Relaxed structures: amorphous Ge49Ga10Se41

A learned potential made each cell by melting and quenching, and DFT then relaxed it at 0 K.

A cell of the glass, with its volume free (10 Ga, 49 Ge and 41 Se atoms), relaxed in r2SCAN+rVV10:
100
Lattice="13.6223 0 0 0 13.6223 0 0 0 13.6223" pbc="T T T"
Ge 13.235 3.6 0.1
Se 9.92 5.627 0.103
Ge 1.182 6.724 0.54
Ge 1.522 0.245 0.555
Ge 2.408 8.869 0.769
Ge 8.56 9.818 1.057
Ge 5.099 13.381 1.106
Ga 7.406 12.05 1.204
Ga 10.847 12.61 1.153
Ge 6.897 4.748 1.33
Ge 6.259 7.111 1.341
Se 1.385 2.49 1.359
Se 10.874 10.223 1.536
Se 8.933 2.225 1.722
Ge 11.607 4.529 1.81
Se 12.813 6.836 1.962
Ge 4.073 7.771 2.221
Se 1.428 10.527 2.165
Ge 2.895 12.523 2.181
Se 2.734 5.698 2.311
Ge 4.863 3.835 2.466
Se 7.871 8.218 2.706
Se 4.935 1.474 2.935
Ge 10.107 0.474 3.022
Ge 8.014 3.754 3.397
Se 7.991 12.849 3.597
Ga 0.778 6.574 3.824
Ge 11.616 2.365 3.971
Se 13.179 0.342 4.143
Ga 2.048 0.005 4.21
Se 9.645 5.344 4.202
Ge 10.364 9.21 4.506
Se 12.262 10.801 4.496
Ge 4.058 8.493 4.561
Se 4.933 10.712 4.57
Se 4.899 4.406 4.919
Se 0.151 4.562 4.875
Ge 1.705 8.41 5.174
Ge 8.795 11.127 5.2
Se 2.847 1.938 5.35
Ge 6.692 2.564 5.329
Ga 5.251 6.716 5.749
Ge 0.237 10.161 6.123
Se 7.517 7.254 6.214
Se 1.722 12.132 6.228
Ge 6.586 10.817 6.319
Se 11.232 2.457 6.38
Ge 10.036 4.524 6.397
Ge 13.408 0.068 6.525
Se 9.672 12.956 6.599
Ge 0.017 5.48 7.049
Ge 10.662 8.693 7.009
Ge 1.363 1.846 7.202
Se 7.867 3.957 7.27
Ge 1.742 7.223 7.331
Se 6.203 12.955 7.384
Ge 11.29 6.345 7.517
Ge 11.744 12.223 7.671
Ge 6.917 8.871 7.798
Se 3.965 6.295 7.893
Ge 12.478 9.733 8.333
Se 0.633 3.708 8.535
Se 3.585 10.264 8.508
Se 4.771 2.654 8.606
Ge 2.976 1.038 8.804
Se 9.041 9.277 8.782
Ga 4.338 12.612 8.88
Ga 4.953 8.243 9.116
Ge 8.576 12.932 9.125
Ge 0.664 8.256 9.294
Se 11.347 0.021 9.644
Ga 8.63 3.699 9.602
Ge 11.232 6.015 9.941
Se 10.965 3.678 9.958
Se 1.069 12.246 10.013
Ge 1.974 10.071 10.323
Se 8.116 1.571 10.603
Ga 5.758 1.766 10.592
Ge 3.051 4.018 10.756
Ge 11.498 10.177 10.778
Se 1.913 1.752 10.875
Se 7.51 5.465 10.885
Ge 13.309 6.777 11
Ge 9.112 11.089 11.189
Se 5.178 13.062 11.152
Ge 12.626 12.266 11.258
Se 4.424 7.448 11.38
Ge 9.493 6.755 11.574
Ge 1.049 5.092 12.289
Ge 8.539 8.939 12.312
Ga 3.313 9.563 12.281
Se 12.418 8.57 12.396
Se 11.974 1.923 12.586
Se 4.761 2.902 12.565
Ge 3.589 0.696 12.708
Ge 6.257 8.319 12.792
Ge 8.383 3.696 13.084
Se 9.028 12.947 13.135
Se 5.343 10.492 13.212
Ge 12.768 13.462 13.433

A cell of the glass, with its volume free (10 Ga, 49 Ge and 41 Se atoms), relaxed in r2SCAN+rVV10:
100
Lattice="13.6827 0 0 0 13.6827 0 0 0 13.6827" pbc="T T T"
Se 10.673 11.18 0.039
Se 0.241 0.271 0.264
Ge 6.309 5.38 0.273
Se 9.187 7.547 0.356
Se 9.959 0.978 0.64
Se 6.454 2.922 0.611
Ge 4.034 2.209 1.074
Se 4.391 13.333 1.345
Ge 1.409 10.53 1.364
Ga 12.622 10.535 1.358
Ge 2.212 6.632 1.806
Ge 0.207 5.215 1.888
Ge 5.643 7.092 1.948
Ge 10.783 2.912 1.961
Ge 13.126 1.804 2.069
Ge 1.951 12.925 2.116
Ge 8.355 13.329 2.152
Ge 9.176 9.85 2.482
Ge 9.425 5.14 2.686
Se 3.999 5.379 2.699
Se 11.562 8.757 2.915
Ge 2.056 8.774 3.04
Se 1.058 3.278 3.064
Ge 11.788 6.257 3.078
Se 4.357 9.563 3.06
Se 7.689 1.687 3.454
Ge 12.24 11.808 3.495
Ge 7.505 6.57 3.581
Se 9.825 12.011 3.833
Ga 4.606 13.402 3.806
Se 12.754 0.434 4.144
Se 8.158 8.702 4.612
Se 2.609 12.159 4.601
Se 4.204 1.889 4.672
Ge 8.914 3.65 4.686
Se 6.5 12.21 4.702
Ga 5.988 9.858 4.818
Se 13.164 6.279 5.077
Ge 0.677 8.365 5.126
Se 6.865 4.891 5.246
Ga 12.93 10.383 5.439
Ge 8.829 1.269 5.618
Ga 1.026 13.636 5.625
Ge 4.168 6.857 5.95
Se 1.18 2.11 6.723
Se 10.746 10.28 6.695
Ge 4.726 1.122 6.902
Ge 3.301 10.23 6.893
Se 2.029 7.652 6.996
Se 5.471 8.895 6.982
Se 9.846 6.578 7.054
Se 0.436 11.814 7.218
Ge 7.008 1.878 7.268
Ge 5.024 12.344 7.383
Se 11.198 0.656 7.566
Ge 6.682 4.205 8.031
Ga 11.847 12.03 7.977
Ge 4.773 5.786 8.171
Se 7.524 12.018 8.189
Ga 10.61 8.448 8.329
Ga 13.141 1.925 8.437
Ge 2.918 1.67 8.61
Ge 8.731 5.338 8.73
Se 12.393 4.127 8.96
Se 2.986 4.288 9.007
Se 12.98 8.055 9.021
Ge 7.597 0.57 9.316
Ge 3.388 10.65 9.418
Ge 10.013 1.051 9.723
Ge 10.174 3.536 9.686
Se 4.225 12.87 9.768
Ge 9.132 8.953 10.246
Ge 7.342 10.652 10.242
Ge 5.446 7.057 10.256
Se 11.447 11.513 10.283
Se 0.166 0.667 10.4
Ge 7.884 6.876 10.425
Se 6.405 3.41 10.513
Ge 5.155 9.468 10.634
Ga 13.135 9.797 10.676
Ge 12.235 6.51 10.936
Ge 4.145 3.911 11.105
Se 1.578 10.848 11.172
Ge 11.626 0.041 11.572
Ge 6.394 0.262 11.559
Se 0.906 5.746 11.609
Ge 9.562 3.816 12.074
Se 7.806 11.97 12.117
Se 3.344 1.866 12.177
Ga 0.895 1.972 12.345
Ge 4.56 5.985 12.293
Ge 8.263 5.847 12.564
Se 12.505 8.431 12.607
Ge 10.154 9.136 12.552
Ge 8.163 1.839 12.76
Ge 2.481 7.047 13.05
Se 4.812 9.992 12.976
Ge 2.487 9.528 13.051
Ge 0.107 4.119 13.286
Se 11.384 4.381 13.579

A cell of the glass, with its volume free (10 Ga, 49 Ge and 41 Se atoms), relaxed in r2SCAN+rVV10:
100
Lattice="13.4981 0 0 0 13.4981 0 0 0 13.4981" pbc="T T T"
Se 12.105 3.592 0.074
Se 1.483 6.391 0.115
Ge 10.354 10.695 0.19
Ge 4.752 12.255 0.169
Ge 12.895 1.359 0.364
Se 4.699 4.732 0.674
Ge 6.866 11.19 0.836
Se 1.823 1.79 0.909
Se 11.347 6.762 0.884
Se 0.741 11.528 0.945
Se 8.262 5.26 1.242
Ge 9.624 8.435 1.185
Ge 13.488 8.098 1.269
Se 3.84 8.787 1.432
Ge 6.346 8.793 1.444
Ge 7.898 1.629 1.792
Ga 3.216 6.324 1.825
Ge 10.022 12.194 2.166
Ge 11.515 0.684 2.369
Ge 1.628 13.249 2.394
Se 4.094 12.715 2.517
Ga 6.346 4.873 2.573
Ge 7.647 12.756 2.65
Ge 10.002 2.722 2.768
Ge 0.536 4.403 2.808
Ge 10.189 5.795 3.083
Se 6.039 2.507 3.163
Ga 3.877 10.361 3.322
Se 12.569 9.842 3.528
Se 2.568 5.355 3.849
Ga 6.883 8.315 3.77
Ge 10.322 10.522 3.989
Ge 13.219 0.177 4.085
Ge 9.298 8.247 4.073
Se 12.514 5.801 4.284
Se 5.81 6.262 4.377
Ge 0.535 2.5 4.53
Ge 0.57 7.905 4.588
Se 9.395 1.578 4.859
Se 5.734 10.229 4.886
Se 2.102 10.438 4.893
Se 2.869 2.024 5.041
Ga 7.085 1.991 5.407
Ge 13.043 11.608 5.742
Ge 10.885 4.387 5.79
Se 10.401 11.891 6.076
Ga 3.856 9.665 6.406
Se 6.242 13.449 6.48
Se 13.022 3.337 6.611
Ge 9.444 7.991 6.59
Ge 2.883 13.433 6.625
Se 3.634 7.303 6.75
Ge 3.653 3.674 6.926
Se 6.464 3.869 6.856
Ge 13.268 7.503 7.061
Ge 6.94 8.189 7.124
Ge 11.025 6.344 7.404
Se 0.509 13.126 7.682
Ge 9.983 10.169 7.89
Ga 12.451 1.408 8.019
Se 10.027 1.572 8.224
Se 7.568 10.469 8.348
Se 13.341 9.589 8.43
Se 3.718 11.084 8.37
Se 3.55 1.632 8.524
Ge 5.862 0.981 8.623
Ge 7.504 2.815 8.837
Se 1.616 4.032 8.95
Ge 0.862 6.309 8.947
Ge 3.024 7.348 9.045
Se 6.993 6.63 9.137
Ge 2.112 9.565 9.203
Se 11.009 11.764 9.689
Ge 10.672 6.37 9.872
Ga 7.621 8.781 10.17
Se 12.817 2.227 10.377
Ga 10.366 2.426 10.435
Ge 8.649 12.716 10.377
Ga 4.938 7.181 10.499
Se 5.634 12.86 10.469
Se 9.901 8.414 10.836
Ge 12.921 6.54 10.934
Ge 7.114 3.965 11.105
Se 1.795 13.233 11.077
Ge 2.662 4.202 11.219
Se 9.566 4.591 11.289
Se 5.65 9.295 11.389
Ge 12.86 0.069 11.698
Se 2.095 9.455 11.688
Ge 12.034 10.991 11.83
Ge 2.886 1.764 12.065
Se 9.449 0.934 12.165
Ge 0.334 4.611 12.21
Ge 13.164 8.73 12.233
Ge 5.895 5.812 12.283
Se 8.343 11.002 12.336
Ge 5.232 0.811 12.373
Ge 2.457 11.598 12.799
Ge 7.311 2.168 12.885
Ge 7.583 7.297 13.427

A cell of the glass, with its volume free (10 Ga, 49 Ge and 41 Se atoms), relaxed in r2SCAN+rVV10:
100
Lattice="13.6353 0 0 0 13.6353 0 0 0 13.6353" pbc="T T T"
Se 13.353 11.625 0.001
Ge 4.082 3.515 0.109
Ga 11.072 10.718 0.136
Ge 0.433 1.647 0.325
Ge 1.717 3.822 0.627
Ge 1.804 9.816 0.954
Se 3.255 12.15 1.122
Se 8.084 1.389 1.348
Se 11.869 1.491 1.26
Ge 5.042 6.665 1.407
Ge 1.143 13.189 1.43
Se 13.098 8.07 1.545
Ge 7.52 3.68 1.602
Se 7.038 8.021 1.674
Ge 9.268 6.772 1.854
Se 9.648 10.263 2.01
Ge 5.159 4.2 2.186
Se 3.482 8.334 2.297
Ga 1.346 7.218 2.819
Ge 1.571 4.831 2.903
Se 9.008 4.744 3.067
Se 6.009 10.949 3.343
Ga 4.028 12.18 3.444
Ge 8.895 0.582 3.463
Ga 12.235 2.255 3.465
Se 12.8 4.628 3.488
Ga 10.113 12.099 3.514
Se 4.798 0.843 3.732
Ge 10.243 8.318 3.674
Ge 0.487 12.737 3.788
Ge 3.734 4.452 4.182
Se 0.793 1.47 4.351
Se 12.257 11.598 4.556
Se 10.316 1.951 4.848
Ge 6.91 0.516 4.947
Se 5.118 6.342 4.893
Se 2.241 11.539 4.944
Se 0.864 8.213 5.063
Ge 12.175 7.357 5.393
Ge 8.353 8.669 5.445
Ga 6.125 9.919 5.499
Ga 4.381 2.562 5.554
Se 9.144 11.137 5.614
Se 6.739 2.683 5.92
Ga 12.947 4.891 6.005
Se 8.892 5.371 6.386
Ge 0.661 2.737 6.54
Ge 1.548 6.165 6.45
Ge 7.006 12.167 6.463
Ge 3.986 6.908 6.957
Ge 10.851 4.262 7.251
Ge 2.933 12.852 7.272
Se 2.894 2.424 7.409
Se 11.829 8.956 7.376
Ge 4.652 9.315 7.358
Ge 10.63 13.231 7.444
Ge 9.339 8.93 7.845
Ge 10.702 1.956 8.283
Se 2.796 10.533 8.332
Ga 7.676 5.496 8.441
Se 0.604 13.077 8.39
Se 8.262 13.128 8.355
Ge 13.221 1.801 8.508
Se 1.268 6.835 8.809
Se 5.357 6.223 8.993
Se 7.209 3.186 9.232
Ge 12.673 7.513 9.188
Se 6.174 9.684 9.25
Ge 11.155 5.617 9.341
Ge 8.964 10.99 9.599
Se 9.14 7.026 9.699
Se 11.31 12.09 9.719
Se 5.362 0.067 9.768
Ge 4.838 3.91 9.816
Ge 0.583 3.079 10.458
Ge 4.515 11.112 10.538
Ge 3.382 1.394 10.56
Ge 10.254 2.209 10.687
Ge 1.618 12.987 10.679
Ge 11.885 4.001 11.087
Ge 12.85 8.615 11.384
Ge 11.257 0.151 11.477
Ge 8 2.614 11.459
Ge 0.695 10.679 11.476
Ge 13.623 0.932 11.66
Ge 7.917 12.077 11.74
Ge 6.556 0.572 11.898
Se 10.615 9.262 11.964
Ge 5.424 4.798 12.104
Se 2.528 9.359 12.279
Se 4.813 7.112 12.606
Se 1.63 5.585 12.657
Ge 7.138 8.345 12.71
Ge 7.75 4.553 12.945
Ge 9.524 6.429 12.914
Se 6.261 10.714 12.888
Se 4.288 1.233 13.004
Ga 13.289 6.843 13.111
Se 9.864 12.794 13.244
Se 11.617 4.982 13.312

A cell of the glass, with its volume free (10 Ga, 49 Ge and 41 Se atoms), relaxed in r2SCAN+rVV10:
100
Lattice="13.5699 0 0 0 13.5699 0 0 0 13.5699" pbc="T T T"
Se 0.696 1.557 0.041
Ge 9.554 3.115 0.112
Se 7.93 8.834 0.241
Se 8.172 1.036 0.467
Ge 10.503 11.349 0.477
Ga 0.947 11.599 0.534
Ge 0.131 9.248 0.941
Ge 4.494 0.431 1.341
Se 10.999 6.382 1.313
Ge 7.407 6.601 1.323
Se 5.319 11.746 1.306
Ge 2.03 0.07 1.494
Ge 4.924 6.331 1.647
Ge 0.074 3.311 1.74
Se 4.093 8.608 1.7
Se 12.188 12.529 1.805
Ge 11.086 3.968 1.993
Ge 8.846 10.308 2.027
Se 2.273 4.232 2.165
Se 6.664 3.375 2.675
Ga 1.706 8.751 2.808
Ge 9.149 6.65 3.13
Ge 6.86 11.393 3.105
Ge 5.365 1.475 3.379
Ga 5.014 4.888 3.609
Se 12.115 8.803 3.735
Ga 12.878 11.091 3.714
Se 13.192 1.887 3.766
Ge 1.673 0.391 3.999
Ge 9.636 9.005 3.953
Se 1.685 10.936 3.976
Se 9.176 0.859 4.098
Ge 10.039 4.522 4.288
Ge 7.04 13.517 4.373
Ge 2.528 4.464 4.542
Ge 2.345 7.058 4.526
Se 6.465 6.515 4.713
Ge 3.457 2.046 4.881
Ge 5.7 10.112 4.978
Ge 4.594 7.905 5.203
Ga 0.27 3.632 5.443
Ga 8.825 2.754 5.548
Se 11.662 12.179 5.551
Se 4.311 11.869 5.826
Se 11.891 5.072 5.922
Ge 10.91 9.778 6.071
Se 0.941 7.492 6.403
Se 6.582 3.421 6.536
Se 7.522 9.816 6.512
Ge 6.152 13.182 6.676
Ge 4.828 1.681 6.929
Se 0.882 2.174 7.323
Se 10.31 1.994 7.421
Se 4.652 7.395 7.525
Se 9.491 7.091 7.606
Se 1.582 12.486 7.568
Ga 12.859 11.905 7.672
Ge 2.52 8.303 7.966
Ge 9.678 11.444 8.076
Se 12.873 9.559 8.344
Ge 11.573 4.007 8.374
Ge 1.839 4.382 8.42
Ga 7.628 8.489 8.546
Ge 7.675 12.798 8.614
Ga 7.431 3.715 8.837
Ge 2.478 10.643 8.757
Ge 3.656 2.666 8.902
Ge 8.499 1.513 9.075
Ge 9.416 5.178 9.139
Se 4.805 10.956 9.139
Ga 10.983 8.361 9.193
Se 11.354 12.642 9.555
Ge 0.204 1.77 9.824
Se 9.218 9.854 9.991
Se 5.331 4.162 10.062
Se 2.389 7.177 10.069
Se 2.613 0.914 10.304
Se 6.667 7.336 10.422
Se 12.12 6.781 10.598
Ge 10.058 0.815 10.827
Se 0.958 4.02 10.778
Ge 1.347 10.603 10.939
Se 5.894 0.694 10.973
Ge 0.448 8.235 11.074
Ge 7.06 12.147 11.052
Ge 8.747 6.373 11.227
Ge 5.436 10.118 11.37
Se 11.121 2.721 11.851
Se 13.567 12.281 11.87
Ge 2.598 2.63 12.206
Ge 5.873 3.966 12.486
Ge 9.074 12.864 12.527
Se 3.118 10.83 12.567
Ge 3.638 8.312 12.733
Ge 11.871 9.71 12.728
Ge 10.099 7.857 12.833
Ge 5.832 1.575 13.148
Ge 7.997 4.979 13.087
Se 4.077 5.35 13.145
Se 1.2 7.421 13.226

A cell of the glass, with its volume free (10 Ga, 49 Ge and 41 Se atoms), relaxed in r2SCAN+rVV10:
100
Lattice="13.7345 0 0 0 13.7345 0 0 0 13.7345" pbc="T T T"
Se 8.803 3.913 0.216
Ge 5.693 7.317 0.213
Ge 10.496 11.718 0.392
Ge 5.29 2.329 0.502
Ge 12.991 2.309 0.797
Ge 10.324 1.777 0.85
Ge 12.654 4.807 0.885
Ge 1.704 1.502 1.204
Se 0.795 6.219 1.288
Ge 4.194 4.336 1.546
Ge 12.802 12.262 1.492
Se 13.648 9.972 1.606
Se 8.57 11.878 1.821
Ge 6.75 1.531 2.324
Ge 8.982 0.393 2.52
Ge 5.08 6.492 2.524
Ge 3.771 12.033 2.54
Se 1.636 13.261 2.685
Ge 2.387 3.255 2.827
Ge 11.797 8.805 2.754
Se 12.586 1.564 3.105
Se 7.431 5.839 3.133
Se 12.013 5.306 3.226
Ge 5.224 0.115 3.629
Ga 0.723 4.821 3.836
Ge 7.19 3.513 3.877
Ge 13.044 12.021 4.244
Se 6.643 9.576 4.298
Ge 3.796 1.977 4.384
Ga 11.595 3.245 4.514
Se 1.81 6.909 4.469
Ge 3.251 10.396 4.514
Se 10.913 10.594 4.536
Ge 8.549 7.952 4.62
Ge 13.581 8.342 4.582
Ge 4.371 8.058 4.764
Ge 8.996 0.438 5.034
Ge 9.21 2.862 5.216
Se 5.22 3.831 5.327
Se 0.942 10.328 5.535
Ge 6.757 13.367 5.499
Se 2.18 0.891 5.85
Se 12.722 0.074 5.97
Se 13.359 4.029 6.069
Ge 6.594 11.017 6.339
Se 12.654 7.427 6.746
Ge 4.139 11.234 6.651
Ge 10.583 13.165 6.702
Ga 10.637 10.712 6.999
Se 8.187 7.552 7.117
Ge 5.865 0.888 7.403
Se 8.51 3.711 7.398
Ge 1.852 6.282 7.417
Se 4.13 7.462 7.388
Ge 3.698 13.512 7.449
Ge 0.762 2.287 7.485
Ge 8.412 9.906 7.737
Ge 5.946 3.378 7.807
Ge 10.522 6.424 7.989
Se 2.68 3.836 8.121
Ge 12.35 9.345 8.222
Ga 3.318 9.618 8.193
Se 6.889 13.096 8.917
Se 10.504 0.418 9.075
Ge 0.997 9.328 9.088
Se 0.263 12.898 9.18
Ga 9.45 2.586 9.39
Ge 12.837 1.403 9.624
Ge 2.648 13.237 9.676
Se 11.145 7.975 9.783
Se 1.192 7.011 9.9
Se 7.95 10.4 10.018
Se 4.777 5.558 10.336
Se 4.524 9.557 10.342
Se 11.105 3.946 10.407
Ga 3.16 3.589 10.52
Se 7.285 2.445 10.566
Ga 5.953 0.263 10.907
Ga 3.357 7.482 10.86
Ge 3.711 1.284 11.046
Se 8.347 6.579 11.015
Ge 12.783 11.62 11.042
Se 0.994 10.081 11.434
Ge 3.149 11.382 11.373
Ga 8.506 8.975 11.874
Se 1.372 4.273 11.994
Ge 6.358 5.772 12.143
Ga 9.988 5.112 12.169
Ge 12.453 1.141 12.265
Se 10.146 0.213 12.678
Ge 6.835 3.456 12.697
Se 6.566 12.776 12.834
Se 10.58 9.672 12.892
Se 0.099 12.945 12.918
Se 11.597 6.422 13.274
Se 3.289 7.7 13.282
Ge 3.541 0.763 13.437
Ge 4.329 12.051 13.617
Ge 2.57 5.357 13.717
Se 6.877 9.298 13.668
